Relaxed crystal structures

BaMgSiO4 (I-4), relaxed in r2SCAN:
{"group": "I-4", "cell": {"a": 5.514, "c": 7.169}, "sites": [["Ba", "2b", 0, 0, 0.5], ["Mg", "2c", 0, 0.5, 0.25], ["Si", "2a", 0, 0, 0], ["O", "8g", 0.1193, 0.213, 0.1298]]}

BaLaO(BO3) (P-421m), relaxed in r2SCAN:
{"group": "P-42_1m", "cell": {"a": 4.133, "c": 12.877}, "sites": [["Ba", "2c", 0, 0.5, 0.388], ["La", "2c", 0, 0.5, 0.0936], ["B", "2c", 0, 0.5, 0.7119], ["O", "2a", 0, 0, 0], ["O", "2c", 0, 0.5, 0.5992], ["O", "4e", 0.2059, 0.7059, 0.7607]]}

BaAc2O4 (I-42d), relaxed in PBE:
{"group": "I-42d", "cell": {"a": 7.954, "c": 7.957}, "sites": [["Ba", "4a", 0, 0, 0], ["Ac", "8d", 0.6244, 0.25, 0.125], ["O", "16e", 0.9308, 0.176, 0.3214]]}

BaCaSiO4 (I-4), relaxed in r2SCAN:
{"group": "I-4", "cell": {"a": 5.886, "c": 6.782}, "sites": [["Ba", "2b", 0, 0, 0.5], ["Ca", "2c", 0, 0.5, 0.25], ["Si", "2a", 0, 0, 0], ["O", "8g", 0.143, 0.1796, 0.138]]}

BaMgGeO4 (I-4), relaxed in r2SCAN:
{"group": "I-4", "cell": {"a": 5.626, "c": 7.219}, "sites": [["Ba", "2b", 0, 0, 0.5], ["Mg", "2c", 0, 0.5, 0.25], ["Ge", "2a", 0, 0, 0], ["O", "8g", 0.1353, 0.2202, 0.1371]]}

Ba2(BO3)I (P-421m), relaxed in PBE:
{"group": "P-42_1m", "cell": {"a": 8.134, "c": 5.422}, "sites": [["Ba", "4e", 0.1668, 0.6668, 0.314], ["I", "2a", 0, 0, 0], ["B", "2c", 0, 0.5, 0.7434], ["O", "2c", 0, 0.5, -0.0028], ["O", "4e", 0.397, 0.897, 0.3978]]}

BaMgGeO4 (P63), relaxed in r2SCAN:
{"group": "P6_3", "cell": {"a": 5.352, "c": 9.089}, "sites": [["Ba", "2a", 0, 0, 0.25], ["Mg", "2b", "1/3", "2/3", 0.0512], ["Ge", "2b", "1/3", "2/3", 0.4512], ["O", "2b", "1/3", "2/3", 0.2594], ["O", "6c", 0.6806, 0.0261, 1.0046]]}
